Relaxed point defects in CdCu2O4 (I41/amd)

Each is one defect in a periodic cell, named by the atoms that it adds and removes. Nearby atoms may have rearranged, and its site needn't be the most stable one. Unless it was free, the lattice is the bulk crystal's, which may come from another functional.

O in place of one Cu atom (Cd10Cu19O41, charge -1), loosely relaxed in r2SCAN:
70
Lattice="8.1784 2.7261 -5.7658 -2.7261 8.1784 -5.7658 8.1784 2.7261 5.7658" pbc="T T T"
Cd 5.388 9.484 -10.09
O 8.152 11.041 -8.807
Cu 6.808 6.808 -8.604
O 5.437 8.021 -8.484
Cd 2.774 9.595 -7.208
Cd 8.026 9.652 -7.135
O 6.583 6.737 -5.924
O 1.143 6.786 -5.882
O 9.747 6.802 -5.937
O 4.171 6.934 -5.904
O 9.67 12.215 -5.86
O 12.086 12.296 -5.921
Cu 5.329 5.462 -5.77
Cu -0.024 8.173 -5.769
Cu 10.914 10.893 -5.766
Cu 5.526 8.199 -5.69
O 9.731 9.51 -5.671
O 6.563 4.104 -5.617
O 1.255 9.5 -5.642
O 4.386 9.746 -5.613
O 7.035 9.097 -5.32
Cd 8.169 7.108 -4.426
Cd 2.672 6.759 -4.323
O 10.934 5.307 -3.199
O 5.468 2.872 -3.06
O 5.401 5.311 -3.068
Cu 6.809 4.134 -3.028
Cu 9.529 4.127 -3.014
O 8.164 5.37 -2.981
O 5.44 8.323 -2.977
O 8.162 2.934 -2.896
Cu 1.351 4.069 -2.86
Cu 4.068 4.055 -2.936
O -0.011 5.305 -2.935
Cu 1.353 9.523 -2.936
O 10.911 10.736 -2.948
O 5.426 10.76 -2.918
O 2.709 2.83 -2.805
O 2.714 8.305 -2.753
O 10.878 8.3 -2.849
Cu 4.079 9.533 -2.828
Cu 9.534 9.542 -2.767
Cu 12.256 9.507 -2.794
Cu 6.8 9.553 -2.836
O 2.72 5.273 -2.736
O 13.635 8.296 -2.718
O 8.164 10.778 -2.731
O 8.164 8.337 -2.607
Cd 5.457 6.773 -1.453
Cd 10.813 6.562 -1.415
O 9.736 4.543 -0.483
O 7.118 3.913 -0.158
O 4.022 4.077 -0.139
Cu 8.249 5.44 -0.065
O 6.888 9.57 -0.138
Cu 2.781 2.719 0.005
O 7.994 2.726 -0.036
Cu 2.781 5.441 -0.028
Cu 13.556 5.446 0.038
Cu 8.069 8.167 0.021
O 1.529 1.386 0.131
O 6.904 6.707 0.181
O 3.973 6.816 0.155
O 12.31 6.801 0.172
O 9.314 6.89 0.177
Cd 10.692 3.979 1.354
Cd 5.527 4.087 1.451
O 8.162 5.583 2.779
O 5.433 2.563 3.011
Cd 8.126 4.102 4.399

O in place of one Cu atom (Cd10Cu19O41, charge +2, atomic moments summing to 1 μB), loosely relaxed in r2SCAN:
70
Lattice="8.1784 2.7261 -5.7658 -2.7261 8.1784 -5.7658 8.1784 2.7261 5.7658" pbc="T T T"
Cd 5.51 9.469 -10.162
O 8.143 11.02 -8.785
Cu 9.493 12.247 -8.631
O 5.43 8.016 -8.528
Cd 8.398 9.435 -7.299
Cd 2.881 9.608 -7.118
O 4.325 6.792 -5.95
O 12.138 12.296 -5.968
O 1.318 6.855 -5.923
O 9.686 6.864 -5.879
O 6.729 6.979 -5.937
O 5.781 10.922 -5.899
Cu 5.571 5.506 -5.801
Cu 0.09 8.223 -5.772
Cu 10.896 10.959 -5.808
Cu 5.395 8.226 -5.697
Cu 10.886 8.233 -5.666
O 6.565 9.816 -5.673
O 6.758 4.122 -5.635
O 9.651 9.612 -5.575
O 3.921 9.132 -5.267
Cd 8.197 6.802 -4.283
Cd 2.833 6.953 -4.336
O -0.044 5.275 -3.109
O 5.407 5.272 -3.126
O 5.396 2.83 -3.018
Cu 1.326 4.06 -3.01
O 10.849 5.276 -3.023
O 10.865 8.325 -3.022
O 5.413 10.688 -2.951
Cu 9.496 4.045 -2.939
Cu 4.039 4.067 -2.944
Cu 6.767 4.05 -2.907
O 2.677 5.29 -2.862
O 5.423 8.265 -2.869
Cu 12.243 9.531 -2.923
O 10.883 10.762 -2.919
O 8.13 2.832 -2.818
O 2.676 2.856 -2.778
O 8.143 5.254 -2.751
O 13.604 8.297 -2.845
Cu 4.051 9.491 -2.796
Cu 9.518 9.538 -2.777
O 8.17 8.302 -2.682
Cu 6.777 9.491 -2.746
O 2.656 8.293 -2.605
O 8.127 10.737 -2.647
Cd 5.416 6.577 -1.374
Cd 10.972 6.799 -1.449
O 6.582 4.557 -0.427
O 12.417 4.174 -0.179
O 7.073 9.574 -0.153
O 3.919 4.155 -0.097
Cu 8.058 5.488 -0.067
Cu 2.734 2.777 0.014
O 9.236 3.89 0.021
Cu 13.689 5.508 -0.034
Cu 8.287 8.208 -0.014
O 9.415 6.712 0.13
O 7.007 6.948 0.134
O 12.512 6.888 0.096
O 1.562 1.378 0.151
O 3.978 1.453 0.164
O 3.918 6.881 0.208
Cd 5.588 3.934 1.378
Cd 11.139 3.987 1.53
O 8.138 5.559 2.651
Cu 6.78 6.786 2.827
O 5.414 2.556 3.024
Cd 8.289 4.11 4.297

O in place of one Cd atom (Cd9Cu20O41, charge -2), loosely relaxed in r2SCAN:
70
Lattice="8.1784 2.7261 -5.7658 -2.7261 8.1784 -5.7658 8.1784 2.7261 5.7658" pbc="T T T"
Cd 5.391 9.601 -10.092
O 8.196 11.039 -8.818
O 5.489 8.046 -8.54
Cd 2.714 9.534 -7.195
Cd 8.137 9.573 -7.185
O 6.676 6.809 -5.972
O 9.717 6.806 -6.003
O 1.21 6.813 -5.887
O 4.25 6.816 -5.887
O 9.654 12.215 -5.948
O 12.115 12.249 -5.94
Cu -0.012 8.17 -5.758
Cu 10.905 10.883 -5.792
Cu 5.417 5.401 -5.743
Cu 5.427 8.217 -5.678
O 9.688 9.543 -5.66
O 6.637 4.011 -5.645
O 4.187 9.614 -5.583
O 6.656 9.615 -5.603
O 7.731 6.785 -5.172
Cd 2.734 6.787 -4.336
O 5.464 8.314 -3.059
O 5.486 2.858 -3.023
O 0.035 5.305 -2.987
O 5.456 5.3 -3.034
O 10.942 5.302 -3.045
O 10.958 8.322 -3.01
O 5.477 10.754 -3.043
O 10.93 10.763 -3.027
Cu 4.12 4.066 -2.89
Cu 6.849 4.109 -2.859
Cu 9.553 4.105 -2.881
Cu 1.382 9.529 -2.913
Cu 4.114 9.538 -2.918
Cu 6.854 9.514 -2.883
Cu 9.563 9.514 -2.863
Cu 12.292 9.554 -2.883
O 2.753 2.843 -2.767
Cu 1.392 4.075 -2.846
O 2.758 5.287 -2.755
O 2.753 8.313 -2.771
O 13.662 8.336 -2.761
O 8.2 2.883 -2.709
O 8.207 10.737 -2.722
O 8.204 5.292 -2.637
O 8.211 8.332 -2.639
Cd 5.47 6.82 -1.474
Cd 10.826 6.791 -1.47
O 3.936 4.071 -0.187
O 6.925 4.123 -0.107
O 9.382 4.12 -0.114
O 6.933 9.544 -0.116
Cu 2.71 2.717 -0.01
Cu 8.151 2.769 0.02
Cu 2.725 5.441 -0.045
Cu 13.59 5.406 -0.044
Cu 8.155 5.472 -0.01
Cu 8.158 8.188 -0.021
O 1.495 1.333 0.129
O 12.352 6.735 0.125
O 3.961 6.815 0.126
O 6.938 6.832 0.15
O 9.373 6.831 0.145
O 3.941 1.339 0.157
Cd 10.91 4.035 1.436
Cd 5.374 4.079 1.439
O 8.198 5.593 2.773
Cu 6.842 6.822 2.841
O 5.469 2.574 3.012
Cd 8.158 4.052 4.341

O in place of one Cd atom (Cd9Cu20O41, charge -1, atomic moments summing to 0.9 μB), loosely relaxed in r2SCAN:
70
Lattice="8.1784 2.7261 -5.7658 -2.7261 8.1784 -5.7658 8.1784 2.7261 5.7658" pbc="T T T"
Cd 5.405 9.587 -10.077
O 8.193 11.052 -8.84
O 5.492 8.045 -8.511
Cd 2.693 9.534 -7.209
Cd 8.149 9.583 -7.23
O 9.665 6.798 -6.098
O 1.213 6.824 -5.891
O 4.304 6.813 -5.859
O 9.657 12.227 -5.933
O 12.108 12.235 -5.921
O 6.745 6.806 -5.844
Cu -0.015 8.177 -5.757
Cu 10.849 8.155 -5.791
Cu 10.89 10.873 -5.792
Cu 5.475 5.403 -5.701
Cu 5.485 8.216 -5.687
O 9.661 9.54 -5.659
O 6.654 4.016 -5.644
O 4.223 9.555 -5.626
O 6.664 9.607 -5.623
O 7.802 6.788 -5.028
Cd 2.731 6.793 -4.335
O 5.455 5.299 -3.051
O 10.938 5.311 -3.051
O 5.461 8.309 -3.07
O 5.475 10.743 -3.067
O 5.481 2.86 -3.028
O 0.029 5.303 -3.012
O 10.958 8.327 -3.016
O 10.932 10.761 -3.032
Cu 1.387 4.074 -2.865
Cu 4.116 4.068 -2.893
Cu 6.847 4.105 -2.856
Cu 9.549 4.112 -2.885
Cu 1.38 9.538 -2.918
Cu 4.11 9.534 -2.922
Cu 6.853 9.509 -2.882
Cu 9.561 9.517 -2.86
Cu 12.294 9.555 -2.873
O 2.749 2.846 -2.769
O 2.754 5.288 -2.76
O 2.745 8.316 -2.771
O 8.202 2.885 -2.706
O 13.664 8.337 -2.732
O 8.201 10.736 -2.718
O 8.196 5.293 -2.642
O 8.21 8.332 -2.642
Cd 5.458 6.813 -1.478
Cd 10.829 6.799 -1.475
O 3.893 4.074 -0.153
O 6.918 4.111 -0.108
O 9.372 4.114 -0.117
O 6.936 9.55 -0.115
Cu 2.672 2.72 -0.023
Cu 8.149 2.763 0.012
Cu 13.601 5.406 -0.026
Cu 8.148 5.472 -0.014
Cu 8.159 8.191 -0.025
O 1.48 1.337 0.12
O 3.922 6.78 0.118
O 6.933 6.835 0.142
O 9.373 6.828 0.138
O 12.396 6.784 0.108
O 3.92 1.372 0.15
Cd 10.895 4.032 1.443
Cd 5.37 4.1 1.45
O 8.193 5.592 2.749
Cu 6.84 6.821 2.839
O 5.472 2.577 3.01
Cd 8.168 4.042 4.302

O in place of one Cd atom (Cd9Cu20O41, charge +1, atomic moments summing to 0.9 μB), loosely relaxed in r2SCAN:
70
Lattice="8.1784 2.7261 -5.7658 -2.7261 8.1784 -5.7658 8.1784 2.7261 5.7658" pbc="T T T"
Cd 5.435 9.617 -10.083
O 8.137 11.093 -8.889
O 5.477 8.042 -8.536
Cd 8.142 9.569 -7.335
Cd 2.707 9.537 -7.145
O 1.241 6.836 -5.9
O 6.982 6.812 -5.921
O 9.355 6.813 -5.942
O 12.127 12.219 -5.929
O 4.479 6.789 -5.84
Cu -0.02 8.166 -5.752
Cu 10.854 10.918 -5.787
Cu 5.666 5.415 -5.672
Cu 5.631 8.192 -5.695
Cu 10.674 8.21 -5.699
O 6.783 3.994 -5.626
O 4.307 9.469 -5.617
O 6.737 9.618 -5.64
O 9.564 9.635 -5.648
O 8.169 6.82 -5.05
Cd 2.831 6.765 -4.379
O 0.008 5.303 -3.134
O 5.449 8.285 -3.053
O 5.483 10.701 -3.119
O 5.475 2.866 -2.976
Cu 1.36 4.068 -2.992
O 5.434 5.287 -2.986
O 10.899 5.333 -3.047
O 10.919 8.337 -2.974
Cu 4.088 9.519 -2.977
O 10.882 10.754 -2.972
Cu 4.084 4.059 -2.874
Cu 12.273 9.559 -2.874
O 2.707 2.844 -2.77
Cu 6.82 4.104 -2.78
Cu 9.519 4.133 -2.845
O 2.715 5.274 -2.775
O 2.709 8.318 -2.828
O 13.638 8.339 -2.78
Cu 6.828 9.483 -2.843
Cu 9.533 9.52 -2.775
O 8.189 2.886 -2.678
O 8.16 10.732 -2.682
O 8.164 5.3 -2.506
O 8.189 8.321 -2.508
Cd 5.381 6.824 -1.434
Cd 10.98 6.795 -1.428
O 12.404 4.134 -0.163
O 3.677 4.104 -0.08
O 6.922 4.068 -0.139
O 9.385 4.092 -0.142
Cu 8.158 5.447 -0.063
Cu 8.192 8.173 -0.062
O 6.962 9.524 -0.136
Cu 8.177 2.734 0.019
Cu 13.675 5.435 -0.015
O 1.416 1.278 0.129
Cu 2.523 2.706 0.079
O 3.811 6.758 0.132
O 6.953 6.819 0.093
O 9.4 6.8 0.095
O 3.847 1.432 0.157
O 12.533 6.861 0.151
Cd 10.909 3.996 1.443
Cd 5.325 4.125 1.379
O 8.17 5.58 2.633
Cu 4.079 1.372 2.801
Cu 6.816 6.816 2.756
O 5.459 2.573 2.929
Cd 8.181 4.042 4.202

Cu in place of one O atom (Cd10Cu21O39, charge +1), relaxed in r2SCAN:
70
Lattice="8.1784 2.7261 -5.7658 -2.7261 8.1784 -5.7658 8.1784 2.7261 5.7658" pbc="T T T"
Cd 5.492 9.729 -10.049
O 8.127 11.163 -8.879
O 5.458 8.105 -8.533
Cd 8.224 9.719 -7.312
Cd 2.714 9.657 -7.195
O 6.658 6.659 -6.106
O 9.711 6.715 -6.1
O 4.22 6.634 -5.956
O 1.219 6.716 -5.876
Cu 5.431 8.01 -5.932
Cu 0.004 8.089 -5.776
O 9.683 12.147 -5.821
O 12.113 12.114 -5.81
Cu 5.479 5.314 -5.719
O 6.712 9.316 -5.715
Cu 5.498 10.715 -5.686
O 6.704 3.953 -5.6
O 4.249 9.374 -5.647
O 9.641 9.381 -5.646
O 1.22 9.458 -5.607
Cu 10.874 10.778 -5.643
Cd 8.167 7.464 -4.794
Cd 2.776 6.908 -4.332
O 0.028 5.355 -3.062
O 10.891 5.472 -3.058
O 5.482 2.92 -3.027
O 5.456 5.423 -3.041
O 5.363 8.333 -2.989
O 10.928 8.357 -2.995
O 5.446 10.74 -2.963
O 10.835 10.771 -2.966
Cu 1.393 4.137 -2.895
Cu 4.128 4.147 -2.905
Cu -1.349 4.153 -2.913
Cu 6.835 4.234 -2.875
Cu 12.21 4.19 -2.925
Cu 9.502 4.288 -2.913
Cu 12.268 9.609 -2.914
O 2.758 5.36 -2.754
O 13.636 8.397 -2.809
Cu 6.76 9.484 -2.78
Cu 9.533 9.496 -2.761
Cu 4.027 9.582 -2.844
O 2.763 2.919 -2.739
O 8.193 3.098 -2.747
O 8.151 8.18 -2.742
O 2.643 8.389 -2.746
O 8.139 10.674 -2.637
Cu 8.114 6.273 -2.278
Cd 5.214 6.874 -1.409
Cd 11.148 6.903 -1.408
O 3.969 3.991 -0.19
Cu 2.739 5.338 -0.078
O 7.021 6.651 -0.127
O 6.972 9.429 -0.113
Cu 2.734 2.631 -0.038
O 7.024 3.908 -0.037
O 9.441 3.9 -0.01
Cu 8.234 5.276 0.035
O 9.419 6.686 -0.018
Cu 8.196 8.066 0.014
O 1.511 1.277 0.097
Cu 13.646 5.319 0.073
O 3.917 6.69 0.277
O 12.45 6.691 0.281
Cd 5.415 4.136 1.433
Cd 10.95 4.051 1.571
O 8.194 5.649 2.664
O 5.417 2.649 3.058
Cd 8.159 4.197 4.301

Cu in place of one O atom (Cd10Cu21O39, charge -1, atomic moments summing to 1.9 μB), loosely relaxed in r2SCAN:
70
Lattice="8.1784 2.7261 -5.7658 -2.7261 8.1784 -5.7658 8.1784 2.7261 5.7658" pbc="T T T"
Cd 5.481 9.763 -9.942
O 8.193 11.108 -8.816
O 5.459 8.092 -8.496
Cd 2.753 9.602 -7.243
Cd 8.193 9.634 -7.237
O 6.691 6.792 -6.015
O 9.65 6.834 -5.999
O 4.23 6.78 -5.938
O 1.209 6.888 -5.865
Cu 5.477 5.455 -5.788
Cu 5.463 8.142 -5.814
O 9.719 12.314 -5.816
O 12.16 12.27 -5.783
Cu -0.013 8.24 -5.736
Cu 10.841 8.206 -5.729
O 6.674 9.494 -5.653
Cu 5.443 10.849 -5.686
Cu 10.901 10.929 -5.665
O 6.751 4.138 -5.643
O 4.225 9.47 -5.628
O 9.644 9.588 -5.586
Cd 8.174 6.161 -4.527
Cd 2.75 6.864 -4.321
O 5.371 8.234 -3.066
O 10.986 8.304 -3.063
O 5.479 10.662 -3.072
O 5.477 2.911 -3.041
O 0.021 5.331 -3.046
O 5.396 5.404 -3.041
O 10.999 5.427 -3.047
O 8.178 8.102 -2.96
Cu 6.797 9.38 -2.974
O 10.844 10.735 -2.997
Cu -1.355 4.132 -2.901
Cu 1.374 4.097 -2.886
Cu 4.108 4.11 -2.909
Cu 12.268 4.125 -2.856
Cu 9.54 9.416 -2.921
Cu 4.067 9.51 -2.879
Cu 12.279 9.584 -2.903
Cu 6.855 4.304 -2.82
Cu 9.53 4.316 -2.827
O 2.727 5.32 -2.76
O 13.641 8.367 -2.76
O 2.739 2.873 -2.737
O 2.695 8.317 -2.683
O 8.146 10.579 -2.743
O 8.197 3.107 -2.628
Cu 8.207 6.428 -2.01
Cd 5.245 6.826 -1.396
Cd 11.146 6.869 -1.426
O 3.918 4.158 -0.175
Cu 2.722 2.775 -0.11
O 9.351 6.83 -0.148
O 6.918 3.992 0.022
O 9.408 4.006 0.021
O 6.944 6.827 -0.005
Cu 8.152 8.242 0.021
O 6.93 9.626 -0.036
O 1.478 1.442 0.058
O 3.941 1.427 0.085
Cu 13.689 5.469 0.112
Cu 8.155 5.381 0.163
O 12.463 6.827 0.249
O 3.899 6.811 0.268
Cd 10.955 3.992 1.535
Cd 5.322 4.059 1.484
O 8.177 5.616 2.657
O 5.482 2.596 3.101
Cd 8.172 4.022 4.2

Cu in place of one O atom (Cd10Cu21O39, charge +2, atomic moments summing to 0.9 μB), loosely relaxed in r2SCAN:
70
Lattice="8.1784 2.7261 -5.7658 -2.7261 8.1784 -5.7658 8.1784 2.7261 5.7658" pbc="T T T"
Cd 5.493 9.675 -10.05
O 8.145 11.166 -8.911
O 5.451 8.09 -8.513
Cd 8.228 9.722 -7.342
Cd 2.701 9.635 -7.188
O 6.659 6.655 -6.094
O 9.709 6.719 -6.105
O 4.221 6.625 -5.944
O 1.214 6.724 -5.87
Cu 5.428 8.004 -5.936
Cu -0.003 8.096 -5.751
O 12.112 12.113 -5.809
O 9.685 12.155 -5.824
Cu 5.484 5.312 -5.701
O 6.713 9.315 -5.742
O 4.249 9.371 -5.652
O 9.636 9.383 -5.665
Cu 5.498 10.712 -5.691
O 6.71 3.955 -5.57
O 1.214 9.466 -5.591
Cu 10.867 10.783 -5.637
Cd 8.17 7.573 -4.846
Cd 2.769 6.906 -4.33
O 0.017 5.345 -3.08
O 5.471 2.899 -3.031
O 5.465 5.398 -2.986
O 10.886 5.465 -3.021
O 5.38 8.345 -3.001
O 10.922 8.343 -2.99
O 5.462 10.75 -2.959
O 10.839 10.757 -2.966
Cu -1.353 4.142 -2.905
Cu 1.383 4.128 -2.905
Cu 4.116 4.132 -2.917
Cu 6.828 4.21 -2.868
Cu 12.226 4.196 -2.94
Cu 9.513 4.283 -2.922
Cu 12.266 9.591 -2.904
O 8.203 3.103 -2.769
O 2.753 5.349 -2.76
O 2.657 8.399 -2.75
O 13.635 8.383 -2.805
Cu 6.771 9.495 -2.76
Cu 4.042 9.592 -2.847
O 2.753 2.913 -2.745
O 8.155 8.184 -2.747
Cu 9.539 9.492 -2.749
O 8.153 10.679 -2.619
Cu 8.064 6.315 -2.245
Cd 5.163 6.916 -1.409
Cd 11.165 6.92 -1.38
O 3.967 3.991 -0.198
O 7.037 6.645 -0.213
O 7.029 3.908 -0.064
Cu 2.739 5.34 -0.088
O 6.973 9.428 -0.121
Cu 2.73 2.636 -0.043
O 9.444 3.895 -0.015
Cu 8.243 5.271 0.021
O 9.427 6.686 -0.008
Cu 8.201 8.068 0.002
O 1.504 1.288 0.12
Cu 13.653 5.322 0.09
O 3.911 6.693 0.292
O 12.455 6.69 0.314
Cd 5.421 4.133 1.419
Cd 10.955 4.036 1.569
O 8.184 5.641 2.657
O 5.428 2.654 3.056
Cd 8.149 4.206 4.317

Cd in place of one O atom (Cd11Cu20O39, charge +2), relaxed in r2SCAN:
70
Lattice="8.1784 2.7261 -5.7658 -2.7261 8.1784 -5.7658 8.1784 2.7261 5.7658" pbc="T T T"
Cd 5.466 9.488 -10.127
O 8.186 11.088 -8.986
O 5.464 8.047 -8.486
Cd 8.156 9.712 -7.373
Cd 2.717 9.632 -7.162
O 6.65 6.684 -6.098
O 9.702 6.744 -6.112
O 4.215 6.648 -5.937
O 1.228 6.746 -5.891
Cu 5.411 8.03 -5.927
O 12.092 12.134 -5.889
O 9.665 12.196 -5.863
Cu 5.483 5.34 -5.685
Cu 0.007 8.116 -5.745
O 6.691 9.345 -5.745
O 9.619 9.417 -5.715
Cu 10.844 10.816 -5.7
O 4.234 9.388 -5.603
Cu 5.48 10.735 -5.612
O 6.709 3.981 -5.54
Cd 8.162 7.691 -4.917
Cd 2.759 6.912 -4.324
Cu 9.505 4.14 -3.107
O 0.018 5.325 -3.087
O 10.846 5.411 -3.069
O 5.449 2.861 -3.031
Cu 6.86 4.096 -3.027
O 5.534 5.375 -3.041
O 10.903 8.339 -2.981
O 5.379 8.367 -2.95
O 8.206 2.946 -2.912
Cu -1.341 4.106 -2.893
Cu 1.407 4.142 -2.877
Cu 4.146 4.14 -2.893
Cu 12.206 4.155 -2.918
Cu 12.269 9.564 -2.876
O 5.426 10.768 -2.901
O 10.867 10.76 -2.936
O 8.145 8.28 -2.819
O 13.634 8.348 -2.772
Cu 4.019 9.594 -2.796
O 2.775 2.934 -2.714
O 2.786 5.367 -2.742
O 2.654 8.38 -2.718
Cu 6.757 9.54 -2.742
Cu 9.543 9.526 -2.75
O 8.156 10.724 -2.612
Cd 8.214 6.189 -2.246
Cd 5.162 6.833 -1.433
Cd 11.281 6.856 -1.439
O 3.962 4.03 -0.201
O 9.416 6.688 -0.152
Cu 2.728 5.372 -0.099
O 7.015 6.681 -0.134
O 6.993 9.446 -0.147
Cu 2.729 2.664 -0.046
Cu 8.214 8.092 -0.007
O 7.017 3.931 0.083
O 9.417 3.919 0.089
Cu 13.649 5.348 0.082
O 1.512 1.311 0.153
O 3.941 1.32 0.185
Cu 8.222 5.294 0.199
O 3.889 6.738 0.266
O 12.456 6.713 0.329
Cd 5.34 4.082 1.471
Cd 11.011 4.073 1.584
O 8.224 5.635 2.66
O 5.374 2.638 3.128
Cd 8.162 4.23 4.353

Cd in place of one O atom (Cd11Cu20O39, charge -2), loosely relaxed in r2SCAN:
70
Lattice="8.1784 2.7261 -5.7658 -2.7261 8.1784 -5.7658 8.1784 2.7261 5.7658" pbc="T T T"
Cd 5.455 9.593 -10.088
O 8.292 11.048 -9.02
Cu 6.825 6.867 -8.653
O 5.447 8.092 -8.493
Cd 8.139 9.78 -7.35
Cd 2.76 9.696 -7.181
O 6.653 6.704 -6.063
O 9.67 6.746 -6.067
O 4.189 6.667 -5.894
O 1.243 6.796 -5.923
Cu 5.396 8.047 -5.906
O 12.1 12.154 -5.86
Cu 0.006 8.153 -5.757
O 9.647 12.207 -5.84
Cu 5.469 5.363 -5.662
O 6.687 9.364 -5.737
O 9.592 9.423 -5.695
Cu 10.839 10.823 -5.679
O 4.202 9.395 -5.576
Cu 5.458 10.746 -5.576
O 6.707 4.004 -5.534
Cd 8.141 7.73 -4.856
Cd 2.697 6.95 -4.307
O 5.393 2.851 -3.081
Cu 9.524 4.184 -3.126
O 0.003 5.371 -3.056
O 5.477 5.393 -3.051
O 10.924 5.421 -3.088
Cu 6.85 4.148 -3.024
O 10.94 8.344 -3.012
O 5.399 8.361 -2.952
O 10.904 10.833 -2.961
Cu 4.126 4.148 -2.902
Cu 1.387 4.168 -2.872
Cu 12.239 4.153 -2.894
Cu 12.261 9.601 -2.892
O 5.435 10.838 -2.888
O 8.211 2.968 -2.83
O 8.158 8.291 -2.762
O 13.616 8.376 -2.767
O 2.747 2.948 -2.709
O 2.775 5.393 -2.737
O 2.691 8.383 -2.683
Cu 4.058 9.618 -2.746
Cu 6.753 9.572 -2.687
Cu 9.579 9.563 -2.721
O 8.165 10.753 -2.572
Cd 8.202 6.172 -2.227
Cd 11.256 6.871 -1.452
Cd 5.17 6.852 -1.429
O 3.967 4.045 -0.184
O 9.407 6.725 -0.178
Cu 2.713 5.38 -0.083
O 6.985 6.718 -0.118
O 6.96 9.508 -0.126
Cu 2.725 2.689 -0.028
Cu 8.198 8.138 -0.032
O 3.956 1.352 0.142
O 6.966 3.915 0.116
O 9.423 3.909 0.129
Cu 13.64 5.364 0.087
O 1.499 1.339 0.182
Cu 8.202 5.302 0.231
O 3.893 6.742 0.259
O 12.43 6.731 0.31
Cd 5.322 4.073 1.514
Cd 11.01 4.064 1.616
O 8.208 5.646 2.669
O 5.381 2.66 3.19
Cd 8.158 4.265 4.373

Cd in place of one O atom (Cd11Cu20O39, charge +1, atomic moments summing to 1 μB), loosely relaxed in r2SCAN:
70
Lattice="8.1784 2.7261 -5.7658 -2.7261 8.1784 -5.7658 8.1784 2.7261 5.7658" pbc="T T T"
Cd 5.464 9.566 -10.085
O 8.269 11.057 -9.017
O 5.454 8.048 -8.497
Cd 8.144 9.758 -7.374
Cd 2.75 9.671 -7.198
O 6.648 6.674 -6.07
O 9.7 6.732 -6.08
O 4.215 6.648 -5.916
O 1.221 6.732 -5.908
Cu 5.412 8.026 -5.912
O 12.09 12.123 -5.86
O 9.662 12.181 -5.852
Cu 0.01 8.111 -5.756
Cu 5.476 5.331 -5.681
O 6.694 9.342 -5.739
O 9.611 9.41 -5.707
Cu 10.842 10.805 -5.693
O 6.7 3.969 -5.563
O 4.236 9.388 -5.609
O 1.23 9.489 -5.625
Cu 5.484 10.734 -5.628
Cd 8.163 7.683 -4.889
Cd 2.727 6.928 -4.322
O 5.397 2.851 -3.071
Cu 9.52 4.146 -3.119
O -0.007 5.342 -3.076
O 5.48 5.38 -3.054
O 10.908 5.405 -3.086
Cu 6.853 4.125 -3.03
O 10.908 8.333 -2.985
O 5.408 8.371 -2.952
Cu 4.12 4.14 -2.903
Cu 12.239 4.145 -2.911
Cu 1.384 4.16 -2.884
Cu 12.268 9.561 -2.881
O 5.451 10.785 -2.893
O 10.872 10.759 -2.937
O 8.203 2.936 -2.828
O 8.147 8.273 -2.793
O 13.631 8.344 -2.776
Cu 4.048 9.602 -2.792
O 2.737 2.946 -2.719
O 2.759 5.38 -2.742
O 2.699 8.378 -2.707
Cu 6.771 9.549 -2.739
Cu 9.552 9.522 -2.74
O 8.166 10.728 -2.604
Cd 8.223 6.149 -2.285
Cd 11.286 6.828 -1.46
Cd 5.155 6.824 -1.448
O 3.963 4.029 -0.196
O 9.405 6.691 -0.171
Cu 2.724 5.365 -0.09
O 6.994 6.68 -0.119
O 6.979 9.449 -0.132
Cu 2.738 2.655 -0.046
Cu 8.195 8.088 -0.024
O 1.52 1.305 0.136
O 7.014 3.926 0.092
O 9.417 3.923 0.095
Cu 13.642 5.337 0.087
Cu 8.215 5.297 0.193
O 3.887 6.729 0.259
O 12.447 6.705 0.314
Cd 5.336 4.066 1.48
Cd 11.012 4.079 1.6
O 8.212 5.642 2.648
Cu 6.825 6.838 2.856
O 5.403 2.643 3.145
Cd 8.165 4.254 4.349

Cd in place of one O atom (Cd11Cu20O39, charge -1, atomic moments summing to 1 μB), loosely relaxed in r2SCAN:
70
Lattice="8.1784 2.7261 -5.7658 -2.7261 8.1784 -5.7658 8.1784 2.7261 5.7658" pbc="T T T"
Cd 5.457 9.582 -10.079
O 8.287 11.07 -9.025
O 5.464 8.079 -8.486
Cd 8.093 9.811 -7.349
Cd 2.76 9.692 -7.198
O 9.676 6.759 -6.058
O 6.658 6.684 -6.025
O 4.209 6.653 -5.886
O 1.237 6.803 -5.904
Cu 5.406 8.032 -5.898
Cu 0.003 8.156 -5.763
O 12.084 12.143 -5.847
O 9.65 12.202 -5.833
O 6.686 9.338 -5.726
O 9.596 9.427 -5.716
Cu 10.832 10.82 -5.688
Cu 5.476 5.348 -5.641
O 4.212 9.374 -5.601
Cu 5.465 10.728 -5.599
O 6.699 3.984 -5.529
Cd 8.155 7.725 -4.827
Cd 2.71 6.961 -4.3
O 5.365 2.851 -3.092
Cu 9.519 4.178 -3.123
O 10.92 5.424 -3.088
Cu 6.859 4.135 -3.015
O -0.001 5.38 -3.043
O 5.473 5.388 -3.049
O 10.961 8.335 -3.018
O 5.354 8.383 -2.963
O 10.942 10.817 -2.968
Cu -1.348 4.143 -2.896
Cu 1.383 4.183 -2.882
Cu 4.116 4.154 -2.905
Cu 12.243 4.165 -2.892
Cu 12.283 9.584 -2.882
O 5.396 10.847 -2.88
O 8.218 2.946 -2.814
O 8.166 8.286 -2.752
O 13.647 8.365 -2.766
Cu 4.043 9.633 -2.752
O 2.727 2.964 -2.729
O 2.762 5.401 -2.731
O 2.696 8.398 -2.673
Cu 6.747 9.583 -2.687
Cu 9.595 9.564 -2.724
O 8.185 10.757 -2.567
Cd 8.217 6.173 -2.188
Cd 5.194 6.869 -1.444
Cd 11.237 6.876 -1.447
O 3.95 4.057 -0.18
O 9.415 6.771 -0.155
Cu 2.708 5.388 -0.09
O 6.974 6.764 -0.114
O 6.962 9.515 -0.123
Cu 2.723 2.692 -0.035
Cu 8.195 8.15 -0.036
O 3.95 1.357 0.133
O 6.96 3.865 0.072
O 9.438 3.857 0.09
Cu 13.634 5.353 0.102
O 1.504 1.345 0.155
Cu 8.203 5.293 0.241
O 3.881 6.743 0.237
O 12.439 6.723 0.309
Cd 5.355 4.07 1.497
Cd 10.975 4.048 1.616
O 8.211 5.666 2.667
O 5.389 2.67 3.192
Cd 8.145 4.277 4.363
